Relaxed structures from a DFT study of these cases:
- bis(cyclopentadienyl)ruthenium adsorbed on a full inhibitor layer of butanethiol (bound by BuSH → C4H9S* + ½ H2; 5.6 per nm²) on bare TiN(100)
- the reaction RuCp2 → C10H9Ru* + H* (by C-H scission, on the surface's metal atoms; RuCp2 = bis(cyclopentadienyl)ruthenium) at a full inhibitor layer of butanethiol (bound by BuSH → C4H9S* + ½ H2; 5.6 per nm²) on bare TiN(100)
- the reaction RuCp2 → C10H9Ru* + H* (by C-H scission, with the H going to the surface's N; RuCp2 = bis(cyclopentadienyl)ruthenium) at a full inhibitor layer of butanethiol (bound by BuSH → C4H9S* + ½ H2; 5.6 per nm²) on bare TiN(100)
- the reaction [C4H9S]* + RuCp2 → C5H5* + [C4H9S]Ru(C5H5) (RuCp2 = bis(cyclopentadienyl)ruthenium) at a full inhibitor layer of butanethiol (bound by BuSH → C4H9S* + ½ H2; 5.6 per nm²) on bare TiN(100)
- bis(cyclopentadienyl)ruthenium adsorbed on a full inhibitor layer of butanethiol (bound by BuSH → C4H9S* + ½ H2; 5.6 per nm²), less one molecule per cell, on bare TiN(100)
- the reaction RuCp2 → C10H9Ru* + H* (by C-H scission, with the H going to the surface's N; RuCp2 = bis(cyclopentadienyl)ruthenium) at a full inhibitor layer of butanethiol (bound by BuSH → C4H9S* + ½ H2; 5.6 per nm²), less one molecule per cell, on bare TiN(100)
- the reaction RuCp2 → C10H9Ru* + H* (by C-H scission, on the surface's metal atoms; RuCp2 = bis(cyclopentadienyl)ruthenium) at a full inhibitor layer of butanethiol (bound by BuSH → C4H9S* + ½ H2; 5.6 per nm²), less one molecule per cell, on bare TiN(100)
- the reaction [C4H9S]* + RuCp2 → C5H5* + [C4H9S]Ru(C5H5) (RuCp2 = bis(cyclopentadienyl)ruthenium) at a full inhibitor layer of butanethiol (bound by BuSH → C4H9S* + ½ H2; 5.6 per nm²), less one molecule per cell, on bare TiN(100)

They can include metastable forms and reference structures, such as a clean host or a free molecule. Learned potentials proposed many of the starting structures, and made any amorphous part.

A slab (C50H100N80RuS10Ti80), relaxed in r2SCAN+rVV10 with the first 80 atoms held:
321
Lattice="13.3585 0 0 0 13.3585 0 0 0 32.5" pbc="T T F"
N 0 0 6
N 6.679 0 6
Ti 4.676 0.668 6
Ti 11.355 0.668 6
N 2.672 1.336 6
N 9.351 1.336 6
Ti 0.668 2.004 6
Ti 7.347 2.004 6
N 5.343 2.672 6
N 12.023 2.672 6
Ti 3.34 3.34 6
Ti 10.019 3.34 6
N 1.336 4.008 6
N 8.015 4.008 6
Ti 6.011 4.676 6
Ti 12.691 4.676 6
N 4.008 5.343 6
N 10.687 5.343 6
Ti 2.004 6.011 6
Ti 8.683 6.011 6
N 0 6.679 6
N 6.679 6.679 6
Ti 4.676 7.347 6
Ti 11.355 7.347 6
N 2.672 8.015 6
N 9.351 8.015 6
Ti 0.668 8.683 6
Ti 7.347 8.683 6
N 5.343 9.351 6
N 12.023 9.351 6
Ti 3.34 10.019 6
Ti 10.019 10.019 6
N 1.336 10.687 6
N 8.015 10.687 6
Ti 6.011 11.355 6
Ti 12.691 11.355 6
N 4.008 12.023 6
N 10.687 12.023 6
Ti 2.004 12.691 6
Ti 8.683 12.691 6
Ti 0 0 8.112
Ti 6.679 0 8.112
N 4.676 0.668 8.112
N 11.355 0.668 8.112
Ti 2.672 1.336 8.112
Ti 9.351 1.336 8.112
N 0.668 2.004 8.112
N 7.347 2.004 8.112
Ti 5.343 2.672 8.112
Ti 12.023 2.672 8.112
N 3.34 3.34 8.112
N 10.019 3.34 8.112
Ti 1.336 4.008 8.112
Ti 8.015 4.008 8.112
N 6.011 4.676 8.112
N 12.691 4.676 8.112
Ti 4.008 5.343 8.112
Ti 10.687 5.343 8.112
N 2.004 6.011 8.112
N 8.683 6.011 8.112
Ti 0 6.679 8.112
Ti 6.679 6.679 8.112
N 4.676 7.347 8.112
N 11.355 7.347 8.112
Ti 2.672 8.015 8.112
Ti 9.351 8.015 8.112
N 0.668 8.683 8.112
N 7.347 8.683 8.112
Ti 5.343 9.351 8.112
Ti 12.023 9.351 8.112
N 3.34 10.019 8.112
N 10.019 10.019 8.112
Ti 1.336 10.687 8.112
Ti 8.015 10.687 8.112
N 6.011 11.355 8.112
N 12.691 11.355 8.112
Ti 4.008 12.023 8.112
Ti 10.687 12.023 8.112
N 2.004 12.691 8.112
N 8.683 12.691 8.112
Ti 4.662 0.661 10.235
Ti 11.366 0.674 10.223
Ti 0.655 1.997 10.235
Ti 7.358 2.009 10.223
Ti 3.351 3.345 10.223
Ti 10.006 3.333 10.235
Ti 5.998 4.669 10.235
Ti 12.702 4.681 10.223
Ti 1.991 6.005 10.236
Ti 8.694 6.017 10.223
Ti 11.342 7.34 10.236
Ti 4.687 7.353 10.223
Ti 0.679 8.688 10.223
Ti 7.334 8.676 10.236
Ti 3.327 10.012 10.235
Ti 10.03 10.024 10.223
Ti 12.677 11.348 10.235
Ti 6.022 11.36 10.223
Ti 2.015 12.696 10.223
Ti 8.67 12.684 10.235
N 6.673 0.008 10.266
N 2.665 1.344 10.266
N 9.355 1.326 10.269
N 5.347 2.662 10.269
N 12.016 2.68 10.266
N 1.34 3.998 10.269
N 8.009 4.016 10.266
N 10.691 5.333 10.269
N 4.002 5.352 10.266
N 6.683 6.669 10.269
N 13.353 6.688 10.266
N 2.675 8.005 10.269
N 9.345 8.023 10.266
N 12.026 9.341 10.269
N 5.337 9.36 10.267
N 1.33 10.695 10.266
N 8.019 10.677 10.269
N 4.011 12.013 10.268
N 10.68 12.031 10.266
N 0.004 13.349 10.268
N 4.607 0.636 12.291
N 11.413 0.698 12.258
N 0.6 1.972 12.292
N 7.406 2.034 12.257
N 9.952 3.308 12.293
N 3.399 3.37 12.256
N 5.944 4.644 12.294
N 12.749 4.705 12.257
N 1.937 5.98 12.294
N 8.742 6.041 12.257
N 11.287 7.315 12.293
N 4.735 7.378 12.254
N 0.727 8.713 12.258
N 7.28 8.651 12.293
N 3.272 9.988 12.293
N 10.077 10.049 12.257
N 12.623 11.323 12.292
N 6.07 11.384 12.258
N 2.063 12.721 12.257
N 8.614 12.658 12.291
Ti 6.669 0.023 12.375
Ti 9.365 1.313 12.371
Ti 2.663 1.358 12.374
Ti 5.357 2.65 12.372
Ti 12.014 2.694 12.376
Ti 1.35 3.985 12.371
Ti 8.006 4.03 12.376
Ti 10.701 5.319 12.371
Ti 3.999 5.367 12.375
Ti 6.694 6.656 12.372
Ti 13.35 6.702 12.376
Ti 2.686 7.993 12.372
Ti 9.342 8.038 12.376
Ti 12.037 9.327 12.371
Ti 5.334 9.375 12.376
Ti 1.327 10.711 12.375
Ti 8.029 10.663 12.372
Ti 4.022 12 12.372
Ti 10.677 12.046 12.375
Ti 0.014 13.336 12.371
S 10.262 0.081 14.511
S 6.261 1.422 14.512
S 2.263 2.75 14.51
S 11.616 4.081 14.516
S 7.611 5.422 14.516
S 3.605 6.769 14.511
S 12.947 8.09 14.515
S 8.939 9.429 14.514
S 4.928 10.775 14.517
S 0.918 12.109 14.511
H 12.093 11.288 15.136
H 8.074 12.631 15.142
H 4.078 0.615 15.168
H 0.085 1.938 15.179
H 9.442 3.258 15.178
H 5.433 4.608 15.173
H 1.428 5.957 15.171
H 10.769 7.266 15.163
H 6.759 8.612 15.163
H 2.746 9.965 15.167
C 5.035 0.758 15.682
C 1.045 2.086 15.688
C 10.4 3.404 15.689
C 6.39 4.753 15.687
C 2.384 6.106 15.684
C 11.724 7.414 15.681
C 7.714 8.759 15.681
C 3.699 10.114 15.686
C 13.041 11.438 15.664
C 9.026 12.771 15.667
H 1.405 1.101 15.994
H 10.763 2.416 15.983
H 6.748 3.766 15.986
H 2.744 5.121 15.99
H 12.085 6.427 15.98
H 8.072 7.772 15.982
H 4.057 9.13 15.994
H 0.04 10.451 15.969
H 9.378 11.781 15.965
H 5.391 13.128 15.981
H 8.432 1.277 16.547
H 0.469 3.965 16.546
H 3.111 11.991 16.546
H 12.432 13.302 16.54
H 4.445 2.624 16.561
H 9.816 5.268 16.579
H 5.808 6.623 16.565
H 1.794 7.979 16.551
H 11.128 9.279 16.556
H 7.123 10.628 16.553
C 8.855 0.321 16.874
C 4.879 1.674 16.887
C 0.899 3.016 16.881
C 10.241 4.311 16.899
C 6.228 5.667 16.893
C 2.221 7.027 16.884
C 11.555 8.327 16.885
C 7.546 9.674 16.884
C 3.529 11.037 16.884
C 12.853 12.346 16.869
H 9.842 0.54 17.298
H 5.872 1.901 17.291
H 1.896 3.244 17.276
H 11.232 4.528 17.316
H 7.218 5.884 17.313
H 3.211 7.252 17.299
H 12.544 8.551 17.304
H 8.535 9.895 17.304
H 4.515 11.257 17.309
H 0.474 12.566 17.31
H 5.677 8.844 17.55
H 1.655 10.209 17.538
H 10.976 11.498 17.487
H 6.986 12.839 17.527
H 3.026 0.835 17.589
H 12.399 2.216 17.628
H 8.371 3.49 17.576
H 4.358 4.839 17.557
H 0.358 6.191 17.556
H 9.69 7.49 17.556
C 11.956 11.717 17.928
C 4.023 1.058 17.987
C 0.049 2.43 18.003
C 9.368 3.691 17.985
C 5.348 5.054 17.976
C 1.349 6.413 17.971
C 10.681 7.71 17.971
C 6.667 9.062 17.968
C 2.64 10.434 17.965
C 7.973 13.059 17.951
H 12.376 10.75 18.223
H 8.396 12.093 18.246
H 4.453 0.094 18.279
H 0.468 1.462 18.302
H 9.78 2.714 18.261
H 5.766 4.086 18.272
H 1.775 5.448 18.265
H 11.104 6.745 18.268
H 7.087 8.095 18.267
H 3.058 9.471 18.278
H 11.368 0.207 18.907
H 7.398 1.556 18.929
H 0.765 8.265 18.949
H 10.102 9.567 18.943
H 6.089 10.92 18.938
H 2.049 12.301 18.913
H 3.441 2.908 18.971
H 12.855 4.303 18.955
H 8.814 5.535 18.993
H 4.774 6.91 18.951
C 7.82 0.58 19.184
C 3.899 1.946 19.219
C 13.329 3.352 19.213
C 9.249 4.56 19.229
C 5.204 5.938 19.207
C 1.204 7.296 19.203
C 10.536 8.598 19.201
C 6.521 9.95 19.197
C 2.478 11.332 19.185
C 11.787 12.589 19.162
H 0.972 3.58 19.59
H 8.786 0.759 19.662
H 4.881 2.154 19.652
H 10.231 4.739 19.676
H 6.176 6.123 19.673
H 2.177 7.489 19.664
H 11.509 8.787 19.663
H 7.493 10.138 19.662
H 3.441 11.526 19.664
H 12.746 12.767 19.651
H 7.165 0.117 19.926
H 5.877 9.486 19.947
H 1.823 10.875 19.93
H 11.126 12.123 19.896
H 3.289 1.473 19.992
H 12.77 2.898 20.033
H 8.622 4.085 19.988
H 4.559 5.472 19.955
H 0.566 6.825 19.954
H 9.894 8.132 19.952
H 0.869 0.899 20.507
H 10.719 1.975 20.464
C 10.713 1.935 21.542
C 0.83 0.859 21.584
H 0.169 12.117 21.997
H 10.05 13.197 21.968
H 11.354 4.001 22.124
H 1.46 2.924 22.178
C 10.358 0.804 22.339
C 11.049 3.009 22.422
C 0.461 13.086 22.374
C 1.144 1.935 22.471
Ru 12.423 1.354 22.763
C 0.548 0.103 23.75
C 10.472 1.18 23.713
C 0.97 1.467 23.81
C 10.899 2.543 23.764
H 10.268 0.547 24.563
H 0.333 12.826 24.595
H 1.132 2.041 24.708
H 11.075 3.119 24.659

A slab (C46H91N80RuS9Ti80), relaxed in r2SCAN+rVV10 with the first 80 atoms held:
307
Lattice="13.3585 0 0 0 13.3585 0 0 0 32.5" pbc="T T F"
N 0 0 6
N 6.679 0 6
Ti 4.676 0.668 6
Ti 11.355 0.668 6
N 2.672 1.336 6
N 9.351 1.336 6
Ti 0.668 2.004 6
Ti 7.347 2.004 6
N 5.343 2.672 6
N 12.023 2.672 6
Ti 3.34 3.34 6
Ti 10.019 3.34 6
N 1.336 4.008 6
N 8.015 4.008 6
Ti 6.011 4.676 6
Ti 12.691 4.676 6
N 4.008 5.343 6
N 10.687 5.343 6
Ti 2.004 6.011 6
Ti 8.683 6.011 6
N 0 6.679 6
N 6.679 6.679 6
Ti 4.676 7.347 6
Ti 11.355 7.347 6
N 2.672 8.015 6
N 9.351 8.015 6
Ti 0.668 8.683 6
Ti 7.347 8.683 6
N 5.343 9.351 6
N 12.023 9.351 6
Ti 3.34 10.019 6
Ti 10.019 10.019 6
N 1.336 10.687 6
N 8.015 10.687 6
Ti 6.011 11.355 6
Ti 12.691 11.355 6
N 4.008 12.023 6
N 10.687 12.023 6
Ti 2.004 12.691 6
Ti 8.683 12.691 6
Ti 0 0 8.112
Ti 6.679 0 8.112
N 4.676 0.668 8.112
N 11.355 0.668 8.112
Ti 2.672 1.336 8.112
Ti 9.351 1.336 8.112
N 0.668 2.004 8.112
N 7.347 2.004 8.112
Ti 5.343 2.672 8.112
Ti 12.023 2.672 8.112
N 3.34 3.34 8.112
N 10.019 3.34 8.112
Ti 1.336 4.008 8.112
Ti 8.015 4.008 8.112
N 6.011 4.676 8.112
N 12.691 4.676 8.112
Ti 4.008 5.343 8.112
Ti 10.687 5.343 8.112
N 2.004 6.011 8.112
N 8.683 6.011 8.112
Ti 0 6.679 8.112
Ti 6.679 6.679 8.112
N 4.676 7.347 8.112
N 11.355 7.347 8.112
Ti 2.672 8.015 8.112
Ti 9.351 8.015 8.112
N 0.668 8.683 8.112
N 7.347 8.683 8.112
Ti 5.343 9.351 8.112
Ti 12.023 9.351 8.112
N 3.34 10.019 8.112
N 10.019 10.019 8.112
Ti 1.336 10.687 8.112
Ti 8.015 10.687 8.112
N 6.011 11.355 8.112
N 12.691 11.355 8.112
Ti 4.008 12.023 8.112
Ti 10.687 12.023 8.112
N 2.004 12.691 8.112
N 8.683 12.691 8.112
Ti 4.695 0.655 10.212
Ti 11.374 0.672 10.218
N 2.677 1.336 10.234
Ti 0.652 1.997 10.209
Ti 7.363 2.022 10.24
Ti 10.023 3.321 10.245
Ti 5.996 4.662 10.243
Ti 12.7 4.686 10.221
N 10.681 5.347 10.239
Ti 1.981 6.004 10.239
Ti 8.664 6.025 10.209
Ti 4.682 7.335 10.238
Ti 11.338 7.372 10.22
Ti 0.678 8.689 10.222
Ti 7.329 8.678 10.235
Ti 3.331 10 10.23
Ti 10.024 10.033 10.22
Ti 12.677 11.345 10.23
Ti 6.027 11.358 10.221
Ti 2.018 12.667 10.202
Ti 8.675 12.699 10.243
N 6.685 0.012 10.268
N 9.361 1.331 10.278
N 5.342 2.666 10.273
N 12.026 2.68 10.26
Ti 3.339 3.361 10.254
N 1.329 4.001 10.274
N 8.016 4.015 10.276
N 3.993 5.345 10.281
N 6.672 6.668 10.273
N 13.344 6.692 10.265
N 2.673 7.999 10.273
N 9.338 8.032 10.261
N 5.336 9.352 10.269
N 12.025 9.351 10.264
N 1.331 10.685 10.263
N 8.02 10.683 10.268
N 4.019 12.005 10.256
N 10.683 12.036 10.268
N 0.011 13.342 10.261
N 4.623 0.62 12.247
N 11.444 0.694 12.249
Ti 2.691 1.334 12.213
N 0.712 1.936 12.243
Ti 10.678 5.348 12.222
N 8.726 6.056 12.238
N 2.079 12.698 12.221
N 7.42 2.038 12.297
N 5.94 4.64 12.309
N 12.651 4.744 12.286
N 1.908 5.981 12.297
N 11.278 7.341 12.28
N 4.725 7.372 12.274
N 0.718 8.71 12.261
N 7.277 8.652 12.294
N 3.273 9.979 12.292
N 10.076 10.058 12.253
N 12.63 11.329 12.298
N 6.072 11.385 12.254
N 8.619 12.666 12.297
Ti 6.668 0.039 12.368
Ti 9.389 1.334 12.389
Ti 5.347 2.665 12.386
Ti 12.061 2.666 12.375
N 3.325 3.327 12.443
N 10.036 3.347 12.421
Ti 1.276 3.999 12.366
Ti 8.025 4.023 12.391
Ti 3.971 5.334 12.4
Ti 6.692 6.645 12.378
Ti 13.325 6.724 12.367
Ti 2.684 7.982 12.372
Ti 9.329 8.059 12.367
Ti 12.032 9.34 12.375
Ti 5.336 9.366 12.377
Ti 1.332 10.706 12.37
Ti 8.025 10.681 12.373
Ti 4.031 11.98 12.355
Ti 10.683 12.054 12.378
Ti 0.035 13.318 12.366
S 10.282 0.113 14.5
S 6.063 1.463 14.531
S 13.303 3.003 14.533
S 7.677 5.409 14.537
S 3.587 6.7 14.534
S 12.925 8.173 14.545
S 8.924 9.485 14.509
S 4.929 10.785 14.51
S 0.981 12.172 14.489
H 3.922 0.377 14.736
H 12.029 4.997 14.924
H 1.383 5.921 15.141
H 8.069 12.718 15.135
H 10.385 3.206 15.202
H 5.53 4.568 15.226
H 10.727 7.431 15.249
H 6.746 8.672 15.169
H 2.756 9.946 15.16
H 12.163 11.445 15.236
C 4.589 0.904 15.432
H 3.542 2.787 15.388
C 12.29 4.126 15.54
C 6.485 4.73 15.736
C 2.335 6.024 15.674
C 7.699 8.832 15.685
C 3.708 10.108 15.677
C 13.127 11.621 15.725
C 9.011 12.9 15.664
C 11.684 7.605 15.754
H 6.858 3.75 16.046
H 2.664 5.024 15.967
H 8.061 7.852 16.005
H 4.078 9.127 15.985
H 1.944 1.035 16.133
C 3.843 2.033 16.129
C 11.036 3.427 16.054
H 12.034 6.648 16.145
H 0.121 10.661 16.109
H 9.347 11.94 16.065
H 4.917 0.152 16.154
H 8.461 1.505 16.327
H 12.644 0.239 16.412
H 12.915 4.482 16.363
H 11.322 2.455 16.472
H 11.097 9.523 16.533
H 7.095 10.715 16.526
H 3.022 11.943 16.549
H 5.936 6.621 16.592
H 1.812 7.903 16.558
H 10.075 5.239 16.736
C 8.83 0.572 16.767
H 4.514 2.539 16.831
C 12.999 12.651 16.837
C 2.608 1.515 16.859
H 1.507 3.366 16.893
C 6.306 5.649 16.934
C 2.185 6.929 16.89
C 11.519 8.585 16.906
C 7.524 9.768 16.872
C 3.526 11.028 16.875
C 10.261 4.223 17.103
H 9.807 0.799 17.209
H 9.272 3.765 17.216
H 3.176 7.103 17.327
H 12.508 8.822 17.317
H 8.509 10.003 17.294
H 4.511 11.328 17.255
H 0.633 12.852 17.254
H 7.283 5.826 17.403
H 6.904 13.239 17.435
H 4.359 4.934 17.501
H 0.262 6.214 17.529
H 5.657 8.937 17.542
H 11.073 12.003 17.544
H 2.912 0.731 17.564
C 1.852 2.607 17.596
H 9.647 7.786 17.61
H 1.762 10.049 17.623
C 7.884 0.116 17.869
C 5.342 5.069 17.964
C 1.259 6.359 17.959
C 10.64 8.016 18.015
C 6.644 9.167 17.961
C 2.737 10.373 18.003
C 12.07 12.196 17.955
H 0.971 2.209 18.108
H 2.485 3.09 18.346
H 5.678 4.066 18.254
H 1.612 5.366 18.257
H 11.06 7.061 18.349
H 7.066 8.208 18.281
H 3.254 9.461 18.323
H 8.257 12.54 18.305
H 11.935 4.728 18.413
H 12.425 11.24 18.356
H 7.316 2.094 18.538
C 10.948 4.261 18.463
H 11.636 0.828 18.696
H 11.088 3.248 18.851
H 0.767 8.24 18.927
H 10.11 9.926 18.907
H 6.076 11.052 18.876
H 1.953 12.177 18.906
C 7.739 1.173 18.954
H 4.86 6.941 18.952
H 4.748 1.193 19.068
C 11.979 13.221 19.077
H 10.357 4.819 19.193
C 5.209 5.937 19.208
C 1.154 7.252 19.188
C 10.51 8.954 19.208
C 6.492 10.083 19.167
C 2.542 11.302 19.193
H 8.714 1.425 19.381
H 12.957 0.024 19.54
H 7.462 10.27 19.638
H 3.5 11.665 19.578
H 6.173 6.048 19.714
H 2.134 7.395 19.651
H 11.483 9.131 19.672
H 7.088 0.845 19.768
H 4.503 5.504 19.92
H 0.489 6.82 19.938
H 5.833 9.649 19.923
H 11.286 12.905 19.861
C 4.357 1.658 19.961
H 9.846 8.541 19.971
H 2.017 10.804 20.012
H 2.356 0.684 20.206
C 3.091 1.387 20.565
H 5.989 3.077 20.552
C 5.014 2.658 20.744
H 6.313 11.994 21.096
C 2.963 2.22 21.717
C 4.152 3.005 21.83
Ru 4.677 0.894 21.97
C 5.902 12.452 21.982
H 3.915 11.44 22.197
H 2.117 2.25 22.387
H 7.505 0.53 22.599
H 4.363 3.732 22.598
C 4.631 12.157 22.566
C 6.533 0.096 22.78
C 4.479 12.978 23.725
C 5.654 0.421 23.858
H 3.627 12.989 24.387
H 5.846 1.143 24.636

A slab (C46H91N80RuS9Ti80), relaxed in r2SCAN+rVV10 with the first 80 atoms held:
307
Lattice="13.3585 0 0 0 13.3585 0 0 0 32.5" pbc="T T F"
N 0 0 6
N 6.679 0 6
Ti 4.676 0.668 6
Ti 11.355 0.668 6
N 2.672 1.336 6
N 9.351 1.336 6
Ti 0.668 2.004 6
Ti 7.347 2.004 6
N 5.343 2.672 6
N 12.023 2.672 6
Ti 3.34 3.34 6
Ti 10.019 3.34 6
N 1.336 4.008 6
N 8.015 4.008 6
Ti 6.011 4.676 6
Ti 12.691 4.676 6
N 4.008 5.343 6
N 10.687 5.343 6
Ti 2.004 6.011 6
Ti 8.683 6.011 6
N 0 6.679 6
N 6.679 6.679 6
Ti 4.676 7.347 6
Ti 11.355 7.347 6
N 2.672 8.015 6
N 9.351 8.015 6
Ti 0.668 8.683 6
Ti 7.347 8.683 6
N 5.343 9.351 6
N 12.023 9.351 6
Ti 3.34 10.019 6
Ti 10.019 10.019 6
N 1.336 10.687 6
N 8.015 10.687 6
Ti 6.011 11.355 6
Ti 12.691 11.355 6
N 4.008 12.023 6
N 10.687 12.023 6
Ti 2.004 12.691 6
Ti 8.683 12.691 6
Ti 0 0 8.112
Ti 6.679 0 8.112
N 4.676 0.668 8.112
N 11.355 0.668 8.112
Ti 2.672 1.336 8.112
Ti 9.351 1.336 8.112
N 0.668 2.004 8.112
N 7.347 2.004 8.112
Ti 5.343 2.672 8.112
Ti 12.023 2.672 8.112
N 3.34 3.34 8.112
N 10.019 3.34 8.112
Ti 1.336 4.008 8.112
Ti 8.015 4.008 8.112
N 6.011 4.676 8.112
N 12.691 4.676 8.112
Ti 4.008 5.343 8.112
Ti 10.687 5.343 8.112
N 2.004 6.011 8.112
N 8.683 6.011 8.112
Ti 0 6.679 8.112
Ti 6.679 6.679 8.112
N 4.676 7.347 8.112
N 11.355 7.347 8.112
Ti 2.672 8.015 8.112
Ti 9.351 8.015 8.112
N 0.668 8.683 8.112
N 7.347 8.683 8.112
Ti 5.343 9.351 8.112
Ti 12.023 9.351 8.112
N 3.34 10.019 8.112
N 10.019 10.019 8.112
Ti 1.336 10.687 8.112
Ti 8.015 10.687 8.112
N 6.011 11.355 8.112
N 12.691 11.355 8.112
Ti 4.008 12.023 8.112
Ti 10.687 12.023 8.112
N 2.004 12.691 8.112
N 8.683 12.691 8.112
Ti 4.695 0.656 10.213
Ti 11.373 0.671 10.22
N 2.678 1.336 10.234
Ti 0.653 1.998 10.21
Ti 7.363 2.023 10.243
Ti 10.023 3.322 10.248
Ti 5.997 4.661 10.245
Ti 12.7 4.685 10.223
N 10.681 5.347 10.241
Ti 1.982 6.005 10.24
Ti 8.665 6.024 10.212
Ti 4.681 7.335 10.241
Ti 11.338 7.373 10.221
Ti 0.677 8.689 10.225
Ti 7.33 8.678 10.237
Ti 3.332 10.001 10.231
Ti 10.023 10.033 10.223
Ti 12.677 11.345 10.231
Ti 6.027 11.357 10.224
Ti 2.018 12.666 10.204
Ti 8.675 12.7 10.245
N 6.686 0.012 10.268
N 9.361 1.332 10.279
N 5.342 2.667 10.274
N 12.025 2.68 10.262
Ti 3.339 3.361 10.256
N 1.33 4.002 10.274
N 8.016 4.015 10.277
N 3.994 5.345 10.282
N 6.671 6.669 10.273
N 13.344 6.691 10.266
N 2.673 7.999 10.273
N 9.338 8.031 10.263
N 5.336 9.352 10.269
N 12.024 9.351 10.265
N 1.331 10.685 10.264
N 8.019 10.684 10.269
N 4.019 12.005 10.257
N 10.683 12.036 10.269
N 0.011 13.342 10.261
N 4.623 0.62 12.248
Ti 2.691 1.334 12.213
N 0.713 1.936 12.242
Ti 10.678 5.348 12.222
N 8.726 6.056 12.241
N 2.078 12.699 12.223
N 11.445 0.694 12.25
N 7.42 2.039 12.299
N 5.941 4.641 12.31
N 12.652 4.744 12.288
N 1.909 5.982 12.296
N 11.278 7.341 12.28
N 4.725 7.371 12.277
N 0.718 8.709 12.265
N 7.277 8.653 12.295
N 3.274 9.98 12.292
N 10.075 10.058 12.256
N 12.631 11.329 12.298
N 6.072 11.386 12.257
N 8.619 12.668 12.297
Ti 6.668 0.04 12.369
Ti 9.39 1.335 12.389
Ti 5.348 2.664 12.386
Ti 12.063 2.667 12.376
N 3.324 3.328 12.444
N 10.037 3.347 12.423
Ti 1.277 4 12.365
Ti 8.022 4.025 12.393
Ti 3.972 5.335 12.401
Ti 6.692 6.646 12.377
Ti 13.325 6.723 12.366
Ti 2.685 7.982 12.37
Ti 9.328 8.06 12.369
Ti 12.032 9.339 12.376
Ti 5.336 9.366 12.377
Ti 1.332 10.707 12.369
Ti 8.024 10.681 12.373
Ti 4.032 11.979 12.355
Ti 10.682 12.053 12.378
Ti 0.035 13.318 12.367
S 10.282 0.115 14.5
S 6.063 1.464 14.534
S 13.323 3.002 14.533
S 7.671 5.416 14.542
S 3.581 6.696 14.538
S 8.921 9.493 14.514
S 4.927 10.782 14.512
S 0.978 12.172 14.491
S 12.917 8.174 14.55
H 3.919 0.381 14.738
H 12.063 5.002 14.933
H 1.367 5.935 15.133
H 10.41 3.221 15.213
H 5.524 4.569 15.228
H 6.742 8.684 15.179
H 2.751 9.944 15.159
H 12.155 11.453 15.235
H 8.064 12.745 15.151
H 10.71 7.451 15.251
C 4.592 0.899 15.436
H 3.534 2.777 15.414
C 12.321 4.129 15.546
C 6.477 4.736 15.74
C 2.318 6.024 15.669
C 7.697 8.842 15.692
C 3.704 10.103 15.676
C 13.12 11.621 15.724
C 9.009 12.925 15.674
C 11.669 7.61 15.756
H 2.634 5.018 15.959
H 8.059 7.862 16.013
H 4.072 9.121 15.984
H 4.922 0.139 16.149
C 3.852 2.023 16.148
C 11.067 3.433 16.062
H 6.853 3.758 16.053
H 12.008 6.647 16.14
H 0.108 10.656 16.103
H 9.338 11.969 16.09
H 1.965 1.005 16.184
H 8.501 1.553 16.293
H 12.652 0.239 16.421
H 12.951 4.48 16.368
H 11.35 2.456 16.471
H 11.104 9.529 16.548
H 7.097 10.726 16.535
H 3.031 11.944 16.548
H 5.918 6.626 16.59
H 1.824 7.908 16.558
C 8.847 0.622 16.756
H 4.533 2.532 16.839
H 10.112 5.241 16.761
C 12.998 12.646 16.842
C 2.633 1.496 16.899
H 1.507 3.332 16.934
C 6.289 5.655 16.936
C 2.172 6.925 16.889
C 11.518 8.584 16.914
C 7.524 9.778 16.88
C 3.522 11.022 16.876
C 10.301 4.224 17.122
H 9.827 0.838 17.195
H 9.314 3.765 17.243
H 3.16 7.075 17.34
H 12.511 8.809 17.323
H 8.509 10.011 17.302
H 4.507 11.308 17.265
H 0.632 12.835 17.264
H 6.901 0.003 17.443
H 7.261 5.835 17.413
H 4.34 4.93 17.482
H 0.219 6.274 17.503
H 11.064 12.005 17.535
H 2.955 0.721 17.605
C 1.874 2.584 17.639
H 9.64 7.802 17.622
H 5.654 8.955 17.552
H 1.735 10.071 17.607
C 7.888 0.224 17.869
C 1.218 6.369 17.941
C 5.317 5.073 17.958
C 10.637 8.019 18.024
C 6.643 9.177 17.969
C 2.715 10.373 17.995
C 12.06 12.192 17.954
H 1.006 2.178 18.168
H 1.531 5.357 18.221
H 5.655 4.072 18.253
H 7.061 8.215 18.282
H 3.213 9.449 18.311
H 8.236 12.653 18.337
H 2.511 3.083 18.375
H 11.988 4.727 18.418
H 11.048 7.059 18.352
H 12.407 11.232 18.353
H 7.379 2.241 18.465
C 11.003 4.255 18.475
H 11.633 0.824 18.699
C 7.775 1.325 18.916
H 11.151 3.24 18.854
H 4.816 6.945 18.938
H 0.802 8.25 18.945
H 10.129 9.931 18.924
H 6.087 11.06 18.894
H 1.962 12.184 18.908
H 4.77 1.33 19.07
C 11.966 13.213 19.08
H 10.419 4.805 19.216
C 5.162 5.941 19.199
C 1.139 7.24 19.189
C 10.521 8.955 19.221
C 6.503 10.09 19.178
C 2.533 11.296 19.191
H 8.759 1.565 19.33
H 12.941 0.007 19.551
H 7.478 10.271 19.64
H 3.497 11.638 19.579
H 7.118 1.047 19.742
H 6.116 6.052 19.723
H 2.119 7.327 19.667
H 11.5 9.123 19.679
H 4.444 5.507 19.899
H 0.445 6.823 19.922
H 5.85 9.656 19.94
H 11.264 12.898 19.855
C 4.399 1.717 20.008
H 9.859 8.546 19.987
H 1.998 10.803 20.006
H 2.48 0.599 20.293
H 5.963 3.211 20.595
C 3.186 1.329 20.656
C 5.03 2.715 20.814
H 6.74 12.232 20.895
C 6.29 12.569 21.815
C 3.066 2.087 21.86
H 4.427 11.332 21.95
Ru 4.878 0.868 21.953
C 4.205 2.943 21.958
C 5.065 12.093 22.374
H 7.738 0.753 22.548
H 2.256 2.024 22.57
C 6.819 0.206 22.692
H 4.407 3.643 22.755
C 4.837 12.794 23.598
C 5.922 0.344 23.795
H 3.996 12.657 24.26
H 6.044 1.014 24.632
